Relaxed structures from a DFT study of the gas-phase reaction Mo(N(CH3)2)4 + HOSiH2OSiH2OH → Mo(OSiH2OSiH2OH)(N(CH3)2)3 + HN(CH3)2; second reactant: a molecular model of a pair of neighbouring silanols, surface modeled: silica

They can include metastable forms and fragments. Learned potentials proposed many of the starting structures.

A free molecule (6 C, 23 H, 1 Mo, 3 N, 3 O and 2 Si atoms, singlet), relaxed in ωB97X-D3(BJ):
38
pbc="F F F"
Mo 0.326 -0.204 -0.434
C -1.42 2.214 0.144
H -1.192 2.983 -0.618
H -2.442 2.405 0.521
H -0.718 2.337 0.979
N -1.308 0.869 -0.41
C -2.207 0.67 -1.544
H -3.266 0.729 -1.235
H -2.053 -0.334 -1.977
H -2.04 1.422 -2.34
C 1.153 0.114 -3.193
H 0.751 0.924 -3.83
H 0.433 -0.722 -3.2
H 2.085 -0.256 -3.661
N 1.389 0.559 -1.829
C 2.271 1.71 -1.748
H 2.375 2.034 -0.703
H 1.88 2.561 -2.336
H 3.278 1.469 -2.139
C 0.594 0.376 2.477
H 0.93 1.321 2.943
H 0.841 -0.45 3.168
H -0.497 0.406 2.365
N 1.238 0.183 1.181
C 2.684 0.05 1.314
H 3.139 -0.138 0.331
H 3.129 0.971 1.735
H 2.947 -0.788 1.986
O 0.156 -2.114 -0.354
Si 0.06 -3.104 0.933
H -0.158 -4.488 0.446
H 1.3 -3.023 1.744
O -1.177 -2.673 1.92
Si -2.709 -2.137 1.668
H -3.195 -2.751 0.401
H -3.543 -2.548 2.817
O -2.781 -0.508 1.59
H -2.251 -0.068 0.885

A free molecule (6 C, 23 H, 1 Mo, 3 N, 3 O and 2 Si atoms, triplet), relaxed in ωB97X-D3(BJ):
38
pbc="F F F"
Mo 0.135 0.154 -0.089
C -2.04 1.296 1.657
H -2.024 2.142 2.375
H -3.096 1.17 1.339
H -1.747 0.385 2.198
N -1.159 1.532 0.534
C -1.61 2.644 -0.275
H -0.903 2.838 -1.091
H -2.611 2.457 -0.723
H -1.701 3.567 0.331
C -2.607 -0.967 -0.681
H -2.987 -1.333 -1.654
H -2.844 0.1 -0.606
H -3.156 -1.508 0.114
N -1.172 -1.187 -0.584
C -0.852 -2.581 -0.852
H -1.417 -3.247 -0.172
H -1.115 -2.866 -1.889
H 0.216 -2.781 -0.704
C 1.44 -1.412 2.125
H 1.311 -2.184 1.353
H 2.518 -1.351 2.384
H 0.915 -1.77 3.031
N 0.904 -0.135 1.69
C 0.91 0.836 2.772
H 0.286 0.504 3.625
H 0.531 1.802 2.417
H 1.938 0.984 3.155
O 0.883 1.336 -1.472
Si 2.089 1.694 -2.466
H 1.597 2.341 -3.707
H 3.12 2.542 -1.817
O 2.85 0.276 -2.908
Si 2.322 -1.196 -2.481
H 3.4 -2.177 -2.731
H 1.049 -1.568 -3.129
O 1.949 -1.231 -0.843
H 2.678 -1.105 -0.226

The products' complex (8 C, 30 H, 1 Mo, 4 N, 3 O and 2 Si atoms, singlet), relaxed in ωB97X-D3(BJ):
48
pbc="F F F"
Mo 0.409 -0.086 -0.076
C -0.572 1.354 -3.088
H 0.246 2 -2.749
H -1.515 1.886 -2.913
H -0.479 1.187 -4.176
N -0.578 0.088 -2.339
C -1.832 -0.65 -2.569
H -2.669 -0.136 -2.076
H -2.058 -0.738 -3.647
H -1.745 -1.649 -2.131
C 2.502 0.99 -2.039
H 3.551 0.636 -2.014
H 2.517 2.013 -2.463
H 1.964 0.334 -2.735
N 1.928 0.947 -0.709
C 2.735 1.737 0.212
H 2.311 1.708 1.224
H 2.776 2.795 -0.111
H 3.777 1.367 0.264
C 0.459 -0.929 2.834
H 0.92 -0.394 3.687
H -0.587 -0.609 2.757
H 0.466 -2.007 3.076
N 1.176 -0.656 1.597
C 2.555 -1.12 1.698
H 2.602 -2.189 1.969
H 3.074 -0.988 0.738
H 3.107 -0.555 2.474
C -1.836 2.031 -0.181
H -1.335 2.921 -0.609
H -2.675 2.392 0.442
H -2.274 1.444 -0.993
N -0.926 1.22 0.62
C -0.629 1.963 1.847
H -0.274 2.984 1.608
H 0.151 1.472 2.437
H -1.531 2.069 2.479
O -2.885 -0.806 0.771
H -2.174 -0.124 0.861
Si -2.798 -2.214 1.586
H -2.816 -2 3.057
H -3.973 -3.012 1.162
O -1.429 -3.048 1.262
Si -0.223 -3.245 0.176
H -0.625 -4.308 -0.782
H 0.974 -3.678 0.936
O 0.074 -1.896 -0.671
H 0.161 -0.5 -2.707

The reactants' complex (8 C, 30 H, 1 Mo, 4 N, 3 O and 2 Si atoms, singlet), relaxed in ωB97X-D3(BJ):
48
pbc="F F F"
Mo 0.47 0.598 -0.184
C 0.252 0.655 -3.111
H -0.625 1.108 -3.61
H 1.08 0.633 -3.844
H -0.004 -0.387 -2.858
N 0.629 1.389 -1.912
C 0.837 2.806 -2.159
H -0.058 3.281 -2.602
H 1.68 2.969 -2.858
H 1.072 3.322 -1.215
C 2.309 -1.578 -1.024
H 3.258 -1.36 -0.496
H 2.291 -0.998 -1.958
H 2.314 -2.651 -1.291
N 1.146 -1.253 -0.204
C 1.169 -1.979 1.065
H 1.066 -3.07 0.909
H 0.336 -1.66 1.707
H 2.118 -1.807 1.607
C 1.424 1.457 2.456
H 1.412 2.481 2.876
H 2.208 0.887 2.989
H 0.453 0.988 2.679
N 1.658 1.481 1.02
C 2.982 1.968 0.669
H 3.124 1.92 -0.421
H 3.779 1.37 1.151
H 3.116 3.019 0.988
C -2.461 0.429 -0.552
H -2.676 1.114 -1.394
H -2.168 -0.548 -0.964
H -3.401 0.289 0.013
N -1.403 0.96 0.308
C -1.75 2.286 0.813
H -1.956 2.998 -0.009
H -0.929 2.689 1.423
H -2.654 2.239 1.448
O -1.838 -0.781 2.439
H -1.652 -0.153 1.694
Si -2.758 -2.095 2.144
H -4.055 -1.713 1.522
H -2.972 -2.762 3.447
O -2.019 -3.161 1.15
Si -1.719 -3.711 -0.359
H -2.99 -4.097 -1.018
H -0.83 -4.89 -0.194
O -1.031 -2.58 -1.314
H -0.235 -2.101 -0.964

The products' complex (8 C, 30 H, 1 Mo, 4 N, 3 O and 2 Si atoms, singlet), relaxed in ωB97X-D3(BJ):
48
pbc="F F F"
Mo 0.432 0.04 -0.091
C -1.255 2.351 0.781
H -2.071 2.488 1.516
H -1.391 3.111 -0.012
H -0.303 2.556 1.28
N -1.28 1.001 0.209
C -2.508 0.864 -0.566
H -2.678 -0.179 -0.846
H -2.496 1.485 -1.483
H -3.377 1.183 0.037
C 1.843 2.33 -1.333
H 1.508 2.724 -0.365
H 1.446 2.99 -2.128
H 2.948 2.398 -1.368
N 1.382 0.959 -1.522
C 1.834 0.458 -2.803
H 2.936 0.531 -2.876
H 1.417 1.03 -3.656
H 1.581 -0.601 -2.942
C -1.468 -2.479 -1.433
H -0.957 -3.019 -0.629
H -2.432 -2.116 -1.047
H -1.671 -3.171 -2.27
N -0.635 -1.343 -1.857
C -1.186 -0.711 -3.067
H -2.258 -0.528 -2.925
H -0.701 0.256 -3.249
H -1.07 -1.353 -3.958
C 0.974 1.008 2.736
H 1.451 0.328 3.465
H -0.111 0.863 2.809
H 1.215 2.044 3.044
N 1.448 0.744 1.384
C 2.902 0.839 1.328
H 3.266 0.575 0.326
H 3.378 0.16 2.058
H 3.239 1.867 1.562
O 0.76 -1.802 0.405
H 0.269 -1.736 -2.091
Si 1.032 -2.463 1.862
H 1.102 -3.937 1.682
H 2.289 -1.967 2.468
O -0.179 -2.12 2.913
Si -1.808 -1.97 2.782
H -2.416 -2.302 4.088
H -2.261 -2.93 1.735
O -2.265 -0.45 2.42
H -1.873 -0.005 1.629
